Relaxed structures from a DFT study of Ru on Ir's site at the 1/2⟨110⟩ 60° dislocation in Ir (Fm-3m)

They can include metastable forms and reference structures, such as a clean host or a free molecule. Learned potentials proposed many of the starting structures, and made any amorphous part.

The defect in the dipole's cell (Ir629Ru), relaxed in PBEsol with the first 429 atoms held:
630
Lattice="41.2196 0 -0.6772 1.2199 26.5685 0.7014 0 0 8.1259" pbc="T T T"
Ir 34.02 0.874 -0.262
Ir 29.19 1.041 -0.292
Ir 24.336 1.26 -0.314
Ir 38.848 0.854 -0.192
Ir 35.643 3.057 -0.193
Ir 30.854 3.17 -0.224
Ir 26.027 3.374 -0.24
Ir 32.51 5.323 -0.163
Ir 27.737 5.492 -0.171
Ir 22.82 5.698 -0.175
Ir 40.429 3.069 -0.131
Ir 37.247 5.254 -0.142
Ir 34.148 7.5 -0.118
Ir 38.822 7.468 -0.115
Ir 29.502 7.641 -0.119
Ir 24.94 7.872 -0.109
Ir 20.484 8.04 -0.073
Ir 35.735 9.694 -0.085
Ir 40.367 9.702 -0.11
Ir 31.114 9.81 -0.072
Ir 26.536 10.019 -0.053
Ir 37.292 11.902 -0.063
Ir 38.824 14.131 -0.053
Ir 40.341 16.377 -0.074
Ir 41.806 18.627 -0.056
Ir 16.011 7.983 0.024
Ir 32.693 11.983 -0.032
Ir 28.119 12.183 -0.007
Ir 34.266 14.157 0.003
Ir 29.71 14.351 0.036
Ir 35.823 16.353 0.028
Ir 31.289 16.51 0.081
Ir 37.31 18.581 0.092
Ir 32.864 18.65 0.14
Ir 28.342 18.902 0.157
Ir 35.217 20.875 0.216
Ir 30.177 21.048 0.21
Ir 11.497 7.925 0.259
Ir 40.238 20.882 0.269
Ir 36.831 23.016 0.337
Ir 31.897 23.159 0.285
Ir 27.056 23.379 0.269
Ir 28.732 25.497 0.338
Ir 8.376 9.992 0.387
Ir 5.27 12.09 0.448
Ir 6.76 14.384 0.36
Ir 3.665 16.476 0.445
Ir 38.463 25.213 0.425
Ir 33.594 25.281 0.363
Ir 2.274 7.549 0.544
Ir 6.922 7.704 0.468
Ir 3.773 9.811 0.503
Ir 2.172 14.21 0.516
Ir 41.779 23.073 0.463
Ir 2.463 0.949 0.604
Ir 3.997 3.19 0.607
Ir 0.762 5.301 0.563
Ir 5.506 5.436 0.586
Ir 0.671 11.952 0.553
Ir 7.292 1.122 0.678
Ir 8.803 3.365 0.669
Ir 10.305 5.602 0.677
Ir 13.699 3.519 0.879
Ir 21.9 1.357 1.022
Ir 18.641 3.585 1.041
Ir 36.431 0.846 1.119
Ir 31.609 0.943 1.074
Ir 26.766 1.15 1.052
Ir 33.252 3.097 1.143
Ir 28.447 3.265 1.122
Ir 23.597 3.489 1.104
Ir 15.245 5.711 1.092
Ir 38.034 3.048 1.187
Ir 34.88 5.274 1.2
Ir 39.614 5.263 1.228
Ir 30.131 5.398 1.186
Ir 25.317 5.599 1.183
Ir 20.22 5.746 1.175
Ir 36.484 7.469 1.239
Ir 41.159 7.496 1.235
Ir 31.819 7.558 1.235
Ir 27.206 7.746 1.238
Ir 18.258 8.008 1.315
Ir 22.705 7.995 1.259
Ir 33.421 9.737 1.276
Ir 38.051 9.682 1.26
Ir 28.818 9.905 1.289
Ir 24.265 10.141 1.319
Ir 34.992 11.925 1.309
Ir 39.591 11.913 1.266
Ir 30.401 12.073 1.334
Ir 36.546 14.123 1.334
Ir 41.104 14.159 1.255
Ir 38.084 16.353 1.338
Ir 3.972 20.985 1.343
Ir 2.131 25.277 1.271
Ir 25.842 12.299 1.363
Ir 31.987 14.239 1.375
Ir 27.432 14.466 1.405
Ir 33.558 16.403 1.414
Ir 39.549 18.618 1.397
Ir 5.482 23.209 1.39
Ir 6.988 25.452 1.382
Ir 13.752 7.978 1.495
Ir 29.015 16.632 1.451
Ir 35.088 18.574 1.476
Ir 30.62 18.785 1.506
Ir 32.638 20.94 1.566
Ir 37.769 20.859 1.583
Ir 27.77 21.151 1.564
Ir 29.471 23.274 1.63
Ir 9.222 7.81 1.74
Ir 10.664 10.097 1.656
Ir 7.565 12.187 1.735
Ir 5.95 16.577 1.71
Ir 39.316 23.04 1.737
Ir 34.341 23.053 1.656
Ir 36.027 25.218 1.743
Ir 31.159 25.386 1.703
Ir 26.309 25.604 1.682
Ir 6.079 9.893 1.807
Ir 4.466 14.286 1.794
Ir 40.907 25.24 1.843
Ir 0.049 0.886 1.904
Ir 1.602 3.119 1.934
Ir 3.131 5.362 1.928
Ir 4.603 7.618 1.871
Ir 1.461 9.747 1.895
Ir 2.972 12.011 1.86
Ir 1.386 16.41 1.887
Ir 2.84 18.652 1.851
Ir 4.875 1.031 1.997
Ir 6.399 3.274 1.99
Ir 7.892 5.521 1.958
Ir 11.224 3.461 2.081
Ir 16.165 3.555 2.34
Ir 12.782 5.647 2.277
Ir 34.02 0.874 2.447
Ir 29.19 1.041 2.416
Ir 24.336 1.26 2.395
Ir 21.138 3.581 2.435
Ir 1.477 20.935 2.418
Ir 38.848 0.854 2.517
Ir 35.643 3.057 2.515
Ir 30.854 3.17 2.485
Ir 26.027 3.374 2.469
Ir 32.51 5.323 2.546
Ir 27.737 5.492 2.538
Ir 17.706 5.741 2.507
Ir 22.82 5.698 2.534
Ir 40.429 3.069 2.577
Ir 37.247 5.254 2.567
Ir 34.148 7.5 2.59
Ir 38.822 7.468 2.594
Ir 29.502 7.641 2.589
Ir 24.94 7.872 2.6
Ir 20.484 8.04 2.636
Ir 35.735 9.694 2.624
Ir 40.367 9.702 2.598
Ir 31.114 9.81 2.636
Ir 37.292 11.902 2.645
Ir 40.341 16.377 2.635
Ir 16.011 7.983 2.732
Ir 26.536 10.019 2.656
Ir 32.693 11.983 2.677
Ir 28.119 12.183 2.702
Ir 38.824 14.131 2.655
Ir 34.266 14.157 2.712
Ir 29.71 14.351 2.745
Ir 35.823 16.353 2.737
Ir 41.806 18.627 2.653
Ir 3.046 23.114 2.665
Ir 4.559 25.355 2.693
Ir 31.289 16.51 2.79
Ir 37.31 18.581 2.8
Ir 32.864 18.65 2.849
Ir 28.342 18.902 2.866
Ir 35.217 20.875 2.925
Ir 30.177 21.048 2.919
Ir 11.497 7.925 2.968
Ir 40.238 20.882 2.977
Ir 36.831 23.016 3.045
Ir 31.897 23.159 2.993
Ir 27.056 23.379 2.977
Ir 28.732 25.497 3.046
Ir 8.376 9.992 3.096
Ir 6.76 14.384 3.069
Ir 5.106 18.754 3.079
Ir 38.463 25.213 3.134
Ir 33.594 25.281 3.072
Ir 6.922 7.704 3.177
Ir 3.773 9.811 3.212
Ir 5.27 12.09 3.156
Ir 2.172 14.21 3.225
Ir 3.665 16.476 3.154
Ir 41.779 23.073 3.171
Ir 2.463 0.949 3.312
Ir 3.997 3.19 3.316
Ir 0.762 5.301 3.272
Ir 5.506 5.436 3.295
Ir 2.274 7.549 3.253
Ir 0.671 11.952 3.262
Ir 7.292 1.122 3.386
Ir 8.803 3.365 3.377
Ir 10.305 5.602 3.386
Ir 13.699 3.519 3.587
Ir 21.9 1.357 3.731
Ir 18.641 3.585 3.749
Ir 36.431 0.846 3.828
Ir 31.609 0.943 3.783
Ir 26.766 1.15 3.761
Ir 28.447 3.265 3.831
Ir 23.597 3.489 3.813
Ir 15.245 5.711 3.801
Ir 38.034 3.048 3.895
Ir 33.252 3.097 3.852
Ir 34.88 5.274 3.908
Ir 39.614 5.263 3.937
Ir 30.131 5.398 3.894
Ir 25.317 5.599 3.892
Ir 20.22 5.746 3.883
Ir 36.484 7.469 3.947
Ir 41.159 7.496 3.944
Ir 31.819 7.558 3.943
Ir 27.206 7.746 3.947
Ir 18.258 8.008 4.023
Ir 22.705 7.995 3.968
Ir 33.421 9.737 3.985
Ir 38.051 9.682 3.968
Ir 28.818 9.905 3.998
Ir 24.265 10.141 4.028
Ir 34.992 11.925 4.018
Ir 39.591 11.913 3.974
Ir 30.401 12.073 4.043
Ir 36.546 14.123 4.043
Ir 41.104 14.159 3.963
Ir 38.084 16.353 4.047
Ir 2.131 25.277 3.98
Ir 25.842 12.299 4.071
Ir 31.987 14.239 4.084
Ir 27.432 14.466 4.114
Ir 33.558 16.403 4.122
Ir 39.549 18.618 4.106
Ir 3.972 20.985 4.051
Ir 5.482 23.209 4.098
Ir 6.988 25.452 4.091
Ir 13.752 7.978 4.203
Ir 29.015 16.632 4.16
Ir 35.088 18.574 4.184
Ir 30.62 18.785 4.215
Ir 32.638 20.94 4.275
Ir 37.769 20.859 4.292
Ir 27.77 21.151 4.273
Ir 29.471 23.274 4.339
Ir 9.222 7.81 4.449
Ir 10.664 10.097 4.365
Ir 7.565 12.187 4.444
Ir 5.95 16.577 4.419
Ir 39.316 23.04 4.446
Ir 34.341 23.053 4.365
Ir 31.159 25.386 4.411
Ir 26.309 25.604 4.39
Ir 6.079 9.893 4.516
Ir 4.466 14.286 4.503
Ir 36.027 25.218 4.452
Ir 0.049 0.886 4.613
Ir 1.602 3.119 4.642
Ir 3.131 5.362 4.637
Ir 4.603 7.618 4.579
Ir 1.461 9.747 4.604
Ir 2.972 12.011 4.569
Ir 1.386 16.41 4.595
Ir 2.84 18.652 4.56
Ir 40.907 25.24 4.552
Ir 4.875 1.031 4.705
Ir 6.399 3.274 4.699
Ir 7.892 5.521 4.667
Ir 11.224 3.461 4.79
Ir 16.165 3.555 5.048
Ir 12.782 5.647 4.985
Ir 29.19 1.041 5.125
Ir 24.336 1.26 5.103
Ir 21.138 3.581 5.144
Ir 1.477 20.935 5.127
Ir 34.02 0.874 5.156
Ir 38.848 0.854 5.226
Ir 35.643 3.057 5.224
Ir 30.854 3.17 5.194
Ir 26.027 3.374 5.178
Ir 27.737 5.492 5.246
Ir 17.706 5.741 5.216
Ir 22.82 5.698 5.243
Ir 40.429 3.069 5.286
Ir 32.51 5.323 5.254
Ir 37.247 5.254 5.275
Ir 34.148 7.5 5.299
Ir 38.822 7.468 5.302
Ir 29.502 7.641 5.298
Ir 24.94 7.872 5.308
Ir 20.484 8.04 5.344
Ir 35.735 9.694 5.333
Ir 40.367 9.702 5.307
Ir 31.114 9.81 5.345
Ir 40.341 16.377 5.343
Ir 16.011 7.983 5.441
Ir 26.536 10.019 5.365
Ir 37.292 11.902 5.354
Ir 32.693 11.983 5.385
Ir 28.119 12.183 5.411
Ir 38.824 14.131 5.364
Ir 34.266 14.157 5.42
Ir 35.823 16.353 5.446
Ir 41.806 18.627 5.361
Ir 3.046 23.114 5.374
Ir 4.559 25.355 5.402
Ir 29.71 14.351 5.454
Ir 31.289 16.51 5.499
Ir 37.31 18.581 5.509
Ir 32.864 18.65 5.557
Ir 28.342 18.902 5.574
Ir 35.217 20.875 5.634
Ir 30.177 21.048 5.628
Ir 11.497 7.925 5.676
Ir 40.238 20.882 5.686
Ir 31.897 23.159 5.702
Ir 27.056 23.379 5.686
Ir 8.376 9.992 5.804
Ir 6.76 14.384 5.778
Ir 5.106 18.754 5.788
Ir 36.831 23.016 5.754
Ir 38.463 25.213 5.842
Ir 33.594 25.281 5.78
Ir 28.732 25.497 5.755
Ir 6.922 7.704 5.885
Ir 3.773 9.811 5.921
Ir 5.27 12.09 5.865
Ir 2.172 14.21 5.933
Ir 3.665 16.476 5.862
Ir 41.779 23.073 5.88
Ir 2.463 0.949 6.021
Ir 3.997 3.19 6.024
Ir 0.762 5.301 5.981
Ir 5.506 5.436 6.003
Ir 2.274 7.549 5.961
Ir 0.671 11.952 5.971
Ir 7.292 1.122 6.095
Ir 8.803 3.365 6.086
Ir 10.305 5.602 6.094
Ir 13.699 3.519 6.296
Ir 21.9 1.357 6.439
Ir 36.431 0.846 6.537
Ir 31.609 0.943 6.492
Ir 26.766 1.15 6.47
Ir 28.447 3.265 6.539
Ir 23.597 3.489 6.521
Ir 18.641 3.585 6.458
Ir 15.245 5.711 6.509
Ir 38.034 3.048 6.604
Ir 33.252 3.097 6.561
Ir 34.88 5.274 6.617
Ir 39.614 5.263 6.645
Ir 30.131 5.398 6.603
Ir 25.317 5.599 6.6
Ir 20.22 5.746 6.592
Ir 36.484 7.469 6.656
Ir 41.159 7.496 6.652
Ir 31.819 7.558 6.652
Ir 27.206 7.746 6.655
Ir 18.258 8.008 6.732
Ir 22.705 7.995 6.677
Ir 33.421 9.737 6.694
Ir 38.051 9.682 6.677
Ir 28.818 9.905 6.707
Ir 24.265 10.141 6.737
Ir 34.992 11.925 6.726
Ir 39.591 11.913 6.683
Ir 41.104 14.159 6.672
Ir 2.131 25.277 6.689
Ir 30.401 12.073 6.752
Ir 25.842 12.299 6.78
Ir 36.546 14.123 6.752
Ir 31.987 14.239 6.792
Ir 27.432 14.466 6.823
Ir 33.558 16.403 6.831
Ir 38.084 16.353 6.755
Ir 39.549 18.618 6.814
Ir 3.972 20.985 6.76
Ir 5.482 23.209 6.807
Ir 6.988 25.452 6.799
Ir 13.752 7.978 6.912
Ir 29.015 16.632 6.869
Ir 35.088 18.574 6.893
Ir 30.62 18.785 6.923
Ir 32.638 20.94 6.983
Ir 37.769 20.859 7.001
Ir 27.77 21.151 6.981
Ir 29.471 23.274 7.048
Ir 10.664 10.097 7.074
Ir 5.95 16.577 7.128
Ir 34.341 23.053 7.074
Ir 31.159 25.386 7.12
Ir 26.309 25.604 7.099
Ir 9.222 7.81 7.158
Ir 6.079 9.893 7.224
Ir 7.565 12.187 7.153
Ir 4.466 14.286 7.211
Ir 39.316 23.04 7.155
Ir 36.027 25.218 7.16
Ir 0.049 0.886 7.322
Ir 3.131 5.362 7.346
Ir 4.603 7.618 7.288
Ir 1.461 9.747 7.313
Ir 2.972 12.011 7.277
Ir 1.386 16.41 7.304
Ir 2.84 18.652 7.269
Ir 40.907 25.24 7.261
Ir 4.875 1.031 7.414
Ir 1.602 3.119 7.351
Ir 6.399 3.274 7.407
Ir 7.892 5.521 7.376
Ir 11.224 3.461 7.498
Ir 12.782 5.647 7.694
Ir 16.165 3.555 7.757
Ir 1.477 20.935 7.836
Ir 21.138 3.581 7.852
Ir 17.706 5.741 7.925
Ir 3.046 23.114 8.083
Ir 4.559 25.355 8.11
Ir 5.106 18.754 8.497
Ir 21.997 10.23 -0.01
Ir 23.564 12.403 0.024
Ir 17.474 10.246 0.075
Ir 19.005 12.484 0.069
Ir 25.146 14.57 0.064
Ir 15.953 14.685 0.139
Ir 20.55 14.697 0.091
Ir 26.727 16.74 0.108
Ir 22.116 16.89 0.12
Ir 12.946 10.178 0.213
Ir 14.444 12.433 0.158
Ir 11.351 14.571 0.23
Ir 23.715 19.074 0.159
Ir 25.382 21.241 0.206
Ir 9.859 12.287 0.304
Ir 23.892 25.695 0.313
Ir 12.146 1.303 0.775
Ir 17.028 1.386 0.948
Ir 19.733 10.26 1.379
Ir 21.284 12.47 1.398
Ir 22.851 14.65 1.431
Ir 15.216 10.22 1.491
Ir 16.726 12.468 1.462
Ir 13.652 14.638 1.534
Ir 18.251 14.703 1.464
Ir 24.427 16.828 1.469
Ir 15.172 16.894 1.513
Ir 19.8 16.923 1.482
Ir 12.037 19.035 1.534
Ir 26.036 19.001 1.513
Ir 16.707 19.133 1.526
Ir 21.384 19.122 1.51
Ir 8.789 21.142 1.482
Ir 13.54 21.284 1.505
Ir 18.27 21.352 1.532
Ir 10.291 23.388 1.456
Ir 15.079 23.524 1.512
Ir 11.82 25.629 1.455
Ir 12.154 12.373 1.58
Ir 9.054 14.484 1.645
Ir 10.547 16.769 1.584
Ir 7.399 18.869 1.626
Ir 23.006 21.306 1.554
Ir 24.652 23.468 1.613
Ir 19.866 23.557 1.579
Ir 16.652 25.742 1.565
Ir 21.483 25.749 1.647
Ir 9.719 1.218 2.072
Ir 14.583 1.353 2.225
Ir 19.468 1.397 2.347
Ir 21.997 10.23 2.698
Ir 23.564 12.403 2.733
Ir 17.474 10.246 2.784
Ir 19.004 12.485 2.779
Ir 25.146 14.571 2.773
Ir 15.953 14.686 2.849
Ir 20.549 14.697 2.8
Ir 26.727 16.741 2.816
Ir 22.116 16.891 2.829
Ir 6.396 21.055 2.807
Ir 11.168 21.22 2.849
Ir 7.888 23.301 2.781
Ir 12.689 23.463 2.838
Ir 9.407 25.544 2.773
Ir 12.946 10.178 2.921
Ir 14.444 12.433 2.867
Ir 11.351 14.571 2.939
Ir 12.859 16.841 2.897
Ir 17.483 16.932 2.854
Ir 9.712 18.96 2.923
Ir 14.381 19.094 2.877
Ir 19.035 19.142 2.87
Ir 23.714 19.074 2.868
Ir 25.382 21.241 2.915
Ir 15.908 21.324 2.876
Ir 20.636 21.343 2.9
Ir 17.475 23.552 2.905
Ir 14.234 25.7 2.858
Ir 9.859 12.287 3.013
Ir 8.244 16.68 2.994
Ir 22.257 23.529 2.953
Ir 23.892 25.695 3.022
Ir 19.069 25.762 2.969
Ir 12.146 1.304 3.484
Ir 17.028 1.385 3.657
Ir 19.733 10.259 4.088
Ir 21.284 12.47 4.106
Ir 22.85 14.65 4.139
Ir 15.216 10.22 4.199
Ir 16.726 12.469 4.17
Ir 13.65 14.634 4.242
Ir 18.25 14.708 4.174
Ir 24.427 16.828 4.177
Ir 15.177 16.901 4.221
Ir 19.801 16.923 4.191
Ir 12.04 19.035 4.244
Ir 26.037 19.001 4.222
Ru 16.707 19.131 4.219
Ir 21.38 19.122 4.22
Ir 8.789 21.142 4.19
Ir 13.539 21.284 4.213
Ir 18.263 21.343 4.239
Ir 10.292 23.388 4.165
Ir 15.082 23.521 4.223
Ir 11.821 25.629 4.163
Ir 12.154 12.372 4.288
Ir 10.547 16.769 4.293
Ir 7.398 18.868 4.335
Ir 23.005 21.306 4.263
Ir 24.652 23.468 4.322
Ir 19.869 23.56 4.288
Ir 16.652 25.741 4.273
Ir 9.054 14.484 4.354
Ir 21.483 25.749 4.356
Ir 9.719 1.218 4.781
Ir 14.583 1.353 4.933
Ir 19.468 1.397 5.056
Ir 21.997 10.23 5.407
Ir 23.564 12.403 5.442
Ir 17.474 10.246 5.492
Ir 19.004 12.485 5.487
Ir 25.146 14.571 5.481
Ir 20.549 14.697 5.508
Ir 26.727 16.741 5.525
Ir 22.116 16.891 5.537
Ir 6.395 21.055 5.516
Ir 7.888 23.301 5.489
Ir 12.689 23.463 5.546
Ir 9.407 25.544 5.481
Ir 12.946 10.178 5.63
Ir 14.444 12.433 5.576
Ir 11.351 14.571 5.647
Ir 15.953 14.685 5.556
Ir 12.859 16.841 5.604
Ir 17.483 16.931 5.552
Ir 9.712 18.96 5.631
Ir 14.38 19.094 5.574
Ir 19.035 19.142 5.567
Ir 23.714 19.074 5.576
Ir 11.168 21.22 5.557
Ir 25.382 21.241 5.624
Ir 15.908 21.323 5.574
Ir 20.636 21.342 5.607
Ir 17.474 23.552 5.612
Ir 14.234 25.7 5.565
Ir 9.859 12.287 5.722
Ir 8.244 16.68 5.702
Ir 22.257 23.529 5.662
Ir 23.893 25.695 5.731
Ir 19.069 25.761 5.678
Ir 12.146 1.303 6.193
Ir 17.028 1.386 6.366
Ir 19.733 10.26 6.797
Ir 21.284 12.47 6.815
Ir 22.851 14.65 6.848
Ir 15.216 10.219 6.908
Ir 16.726 12.468 6.879
Ir 13.652 14.638 6.95
Ir 18.251 14.703 6.884
Ir 24.427 16.827 6.886
Ir 15.172 16.894 6.929
Ir 19.8 16.923 6.899
Ir 26.036 19.001 6.931
Ir 16.708 19.132 6.912
Ir 21.384 19.122 6.93
Ir 8.789 21.142 6.899
Ir 13.539 21.284 6.922
Ir 18.27 21.352 6.947
Ir 10.291 23.388 6.873
Ir 15.08 23.524 6.933
Ir 11.82 25.629 6.872
Ir 12.154 12.373 6.997
Ir 10.547 16.769 7.001
Ir 7.399 18.869 7.044
Ir 12.036 19.035 6.954
Ir 23.006 21.306 6.971
Ir 24.652 23.468 7.031
Ir 19.866 23.556 6.996
Ir 16.652 25.742 6.982
Ir 9.054 14.484 7.062
Ir 21.482 25.749 7.064
Ir 9.719 1.218 7.489
Ir 14.584 1.353 7.642
Ir 19.468 1.397 7.765
Ir 6.395 21.055 8.225
Ir 7.888 23.301 8.198
Ir 9.407 25.544 8.19
Ir 12.858 16.841 8.313
Ir 17.485 16.924 8.266
Ir 9.711 18.96 8.341
Ir 14.374 19.095 8.289
Ir 19.042 19.142 8.281
Ir 11.167 21.22 8.266
Ir 15.906 21.331 8.288
Ir 20.637 21.343 8.316
Ir 12.688 23.463 8.255
Ir 17.474 23.552 8.321
Ir 14.233 25.7 8.274
Ir 8.244 16.68 8.411
Ir 22.257 23.529 8.371
Ir 19.069 25.762 8.387

The defect in the perfect supercell (Ir242Ru), relaxed in PBEsol with the first 39 atoms held:
243
Lattice="21.1117 0 1.3543 11.7287 19.9043 1.3543 0 0 8.1259" pbc="T T T"
Ir 7.037 6.635 1.354
Ir 8.601 8.846 1.354
Ir 7.819 4.423 2.709
Ir 9.383 6.635 2.709
Ir 6.255 8.846 2.709
Ir 10.947 8.846 2.709
Ir 25.021 8.846 2.709
Ir 17.202 11.058 2.709
Ir 21.894 11.058 2.709
Ir 18.766 13.27 2.709
Ir 20.33 15.481 2.709
Ir 7.037 6.635 4.063
Ir 8.601 8.846 4.063
Ir 19.548 11.058 4.063
Ir 21.112 13.27 4.063
Ir 7.819 4.423 5.417
Ir 9.383 6.635 5.417
Ir 6.255 8.846 5.417
Ir 10.947 8.846 5.417
Ir 25.021 8.846 5.417
Ir 17.202 11.058 5.417
Ir 21.894 11.058 5.417
Ir 18.766 13.27 5.417
Ir 20.33 15.481 5.417
Ir 7.037 6.635 6.772
Ir 8.601 8.846 6.772
Ir 19.548 11.058 6.772
Ir 21.112 13.27 6.772
Ir 7.819 4.423 8.126
Ir 9.383 6.635 8.126
Ir 6.255 8.846 8.126
Ir 10.947 8.846 8.126
Ir 25.021 8.846 8.126
Ir 17.202 11.058 8.126
Ir 21.894 11.058 8.126
Ir 18.766 13.27 8.126
Ir 20.33 15.481 8.126
Ir 19.548 11.058 9.48
Ir 21.112 13.27 9.48
Ir 16.43 0 1.349
Ir 17.987 2.202 1.349
Ir 2.348 0 1.356
Ir 7.037 0 1.355
Ir 11.729 0 1.354
Ir 3.909 2.211 1.354
Ir 8.601 2.212 1.354
Ir 13.294 2.211 1.354
Ir 5.473 4.423 1.354
Ir 10.165 4.423 1.354
Ir 14.858 4.422 1.354
Ir 11.729 6.634 1.354
Ir 16.421 6.634 1.354
Ir 13.293 8.846 1.354
Ir 10.165 11.058 1.354
Ir 14.856 11.058 1.354
Ir 11.729 13.27 1.354
Ir 13.291 15.482 1.354
Ir 4.692 0 2.709
Ir 9.383 0 2.709
Ir 14.072 0 2.71
Ir 18.767 0 2.693
Ir 1.562 2.21 2.708
Ir 6.255 2.212 2.709
Ir 10.947 2.212 2.708
Ir 15.641 2.21 2.708
Ir 20.328 2.21 2.708
Ir 3.127 4.423 2.709
Ir 12.511 4.423 2.709
Ir 17.201 4.425 2.71
Ir 21.893 4.422 2.708
Ir 4.691 6.634 2.709
Ir 14.075 6.634 2.708
Ir 18.766 6.634 2.708
Ir 23.457 6.634 2.708
Ir 15.639 8.846 2.709
Ir 20.33 8.847 2.709
Ir 7.819 11.058 2.709
Ir 12.51 11.059 2.709
Ir 26.585 11.058 2.709
Ir 9.383 13.27 2.709
Ir 14.075 13.27 2.708
Ir 23.457 13.27 2.709
Ir 28.149 13.27 2.709
Ir 10.948 15.479 2.711
Ir 15.638 15.481 2.709
Ir 25.022 15.482 2.709
Ir 29.713 15.484 2.708
Ir 12.508 17.694 2.709
Ir 17.202 17.693 2.709
Ir 21.894 17.693 2.709
Ir 26.588 17.694 2.708
Ir 31.273 17.702 2.704
Ir 2.348 0 4.061
Ir 7.037 0 4.063
Ir 11.728 0 4.063
Ir 16.423 0 4.063
Ir 21.109 0 4.063
Ir 3.909 2.212 4.063
Ir 8.601 2.212 4.063
Ir 13.293 2.212 4.063
Ir 17.985 2.209 4.063
Ir 5.473 4.423 4.063
Ir 10.165 4.423 4.063
Ir 14.857 4.422 4.063
Ir 19.547 4.421 4.063
Ir 11.729 6.635 4.063
Ir 16.42 6.635 4.063
Ir 21.111 6.634 4.063
Ir 13.293 8.847 4.063
Ir 17.985 8.846 4.063
Ir 22.675 8.846 4.063
Ir 10.164 11.058 4.063
Ir 14.856 11.058 4.063
Ir 24.24 11.058 4.063
Ir 11.729 13.27 4.063
Ir 16.42 13.27 4.063
Ir 25.804 13.27 4.063
Ir 13.292 15.482 4.063
Ir 17.984 15.481 4.063
Ir 22.676 15.481 4.063
Ir 27.368 15.482 4.063
Ir 14.855 17.693 4.063
Ir 19.548 17.693 4.063
Ir 24.24 17.693 4.063
Ir 28.932 17.695 4.062
Ir 4.691 0 5.418
Ir 9.384 0 5.417
Ir 14.073 0 5.416
Ir 18.765 0 5.433
Ir 1.561 2.21 5.418
Ir 6.255 2.212 5.417
Ir 10.947 2.212 5.417
Ir 15.641 2.21 5.417
Ir 20.328 2.209 5.418
Ir 3.127 4.422 5.417
Ir 12.511 4.423 5.417
Ir 17.201 4.425 5.415
Ir 21.893 4.422 5.418
Ir 4.691 6.635 5.417
Ir 14.075 6.634 5.418
Ir 18.766 6.634 5.417
Ir 23.457 6.634 5.417
Ir 15.639 8.845 5.417
Ir 20.33 8.847 5.417
Ir 7.819 11.058 5.417
Ir 12.51 11.059 5.417
Ir 26.585 11.058 5.417
Ir 9.383 13.27 5.418
Ir 14.074 13.27 5.418
Ir 23.458 13.27 5.417
Ir 28.149 13.27 5.418
Ir 10.948 15.479 5.416
Ir 15.638 15.481 5.418
Ir 25.022 15.481 5.418
Ir 29.714 15.483 5.418
Ir 12.508 17.695 5.418
Ir 17.202 17.693 5.418
Ir 21.894 17.692 5.417
Ir 26.587 17.694 5.418
Ir 31.276 17.695 5.418
Ir 2.343 0 6.772
Ir 7.037 0 6.772
Ir 11.73 0 6.772
Ir 16.43 0 6.777
Ir 21.102 0 6.777
Ir 3.908 2.211 6.771
Ir 8.601 2.211 6.772
Ir 13.294 2.211 6.772
Ir 17.987 2.202 6.777
Ir 5.473 4.423 6.772
Ir 10.165 4.423 6.772
Ir 14.857 4.422 6.772
Ir 19.547 4.42 6.772
Ir 11.729 6.635 6.772
Ir 16.421 6.634 6.772
Ir 21.111 6.634 6.771
Ir 13.293 8.846 6.772
Ir 17.984 8.846 6.772
Ir 22.675 8.846 6.771
Ir 10.165 11.058 6.772
Ir 14.856 11.058 6.772
Ir 24.239 11.058 6.772
Ir 11.729 13.27 6.772
Ir 16.42 13.27 6.772
Ir 25.804 13.27 6.772
Ir 13.292 15.482 6.772
Ir 17.984 15.481 6.772
Ir 22.676 15.481 6.772
Ir 27.368 15.482 6.772
Ir 14.855 17.694 6.772
Ir 19.548 17.693 6.772
Ir 24.24 17.693 6.772
Ir 28.932 17.694 6.773
Ir 4.691 0 8.126
Ir 9.383 0 8.126
Ir 14.077 0 8.126
Ru 18.766 0 8.126
Ir 1.562 2.21 8.125
Ir 6.255 2.212 8.126
Ir 10.947 2.211 8.126
Ir 15.64 2.21 8.126
Ir 20.323 2.201 8.126
Ir 3.127 4.423 8.126
Ir 12.511 4.423 8.126
Ir 17.203 4.421 8.126
Ir 21.895 4.425 8.126
Ir 4.691 6.635 8.126
Ir 14.075 6.634 8.126
Ir 18.766 6.633 8.126
Ir 23.457 6.635 8.126
Ir 15.638 8.846 8.126
Ir 20.33 8.846 8.126
Ir 7.819 11.058 8.126
Ir 12.511 11.058 8.126
Ir 26.585 11.058 8.126
Ir 9.383 13.271 8.126
Ir 14.074 13.27 8.126
Ir 23.458 13.27 8.126
Ir 28.15 13.27 8.126
Ir 10.946 15.483 8.126
Ir 15.638 15.482 8.126
Ir 25.022 15.482 8.126
Ir 29.714 15.484 8.127
Ir 12.509 17.694 8.126
Ir 17.202 17.693 8.126
Ir 21.894 17.693 8.126
Ir 26.587 17.694 8.127
Ir 31.274 17.702 8.132
Ir 21.102 -0.001 9.475
Ir 19.547 4.42 9.479
Ir 21.111 6.634 9.48
Ir 17.984 8.846 9.48
Ir 22.675 8.846 9.48
Ir 24.24 11.059 9.48
Ir 16.42 13.27 9.48
Ir 25.803 13.27 9.48
Ir 17.984 15.481 9.48
Ir 22.676 15.481 9.48
Ir 27.366 15.479 9.48
Ir 14.855 17.693 9.48
Ir 19.548 17.693 9.48
Ir 24.241 17.693 9.48
Ir 28.938 17.703 9.48
